Crystal record: Ca2Sb3AsP2 (P1)

Ca2Sb3AsP2 was built from BaAs2P (C2/m; itself a constructed crystal) by replacing 75% of the As by Sb in an ordered pattern, then replacing Ba by Ca.

Method
VASP relaxed the cell in HSE06, with PBE PAW potentials (P, Ca_sv, As, Sb_GW), a 520 eV cutoff, Gaussian smearing of 0.1 eV, 25% exact exchange screened at 0.2 1/Å, and energies, forces and stresses corrected to twice the k-points along each axis by r2SCAN's change. A copy was also relaxed with r2SCAN (VASP) and the machine-learned potential PET-OMat-S.

Computing times, on virtual CPUs of a shared AMD EPYC server
Method | k-points | One run
HSE06 (VASP) | 2×2×3 | 7.1 min on 6 CPUs
r2SCAN (VASP) | 6×6×8 | 3.2 min on 12 CPUs
r2SCAN-L (VASP) | 6×6×8 | 5.7 min on 6 CPUs
PET-OMat-S | n/a | under 1 s on 1 CPU
One run is the wall time to compute the 8-atom cell from scratch, at fixed geometry with those k-points, plus any analysis of its bands, orbitals and charges, which differs between methods. Semilocal runs correct the energies, forces and stresses of HSE06 (VASP) for a coarse k-mesh, and a single run's time leaves them out.

Spin-orbit coupling is left out of the properties listed below, though the crystal holds Sb. The formation energy's elemental references include orthorhombic P. The HSE06 k-mesh is coarse, which can put its gap about 0.05 eV off.

Structure
data_Ca2Sb3AsP2
_symmetry_space_group_name_H-M 'P1'
_symmetry_Int_Tables_number 1
_cell_length_a 4.766
_cell_length_b 7.063
_cell_length_c 7.414
_cell_angle_alpha 99.87
_cell_angle_beta 108.19
_cell_angle_gamma 109.65
loop_
_atom_site_label
_atom_site_fract_x
_atom_site_fract_y
_atom_site_fract_z
P1 0.4442 0.6042 0.4152
P2 0.561 0.4125 0.6066
Sb1 0.6014 0.1381 0.3628
As1 0.3818 0.857 0.6242
Sb2 0.9024 0.3451 0.1371
Sb3 0.1254 0.6756 0.8528
Ca1 0.8684 0.8043 0.2107
Ca2 0.1154 0.1633 0.7905

Properties
Band gap (eV): HSE06 gives 0.44, r2SCAN gives 0.17
Formation energy (eV/atom): HSE06 gives −0.470, r2SCAN gives −0.507, PET-OMat-S gives −0.393
Volume per atom (Å³): HSE06 gives 26.55, r2SCAN gives 26.78, PET-OMat-S gives 26.99
Bulk modulus (GPa): PET-OMat-S gives 38

In HSE06 the gap is indirect.

Stability
At 0 K, PET-OMat-S finds a vibration that is very soft or unstable.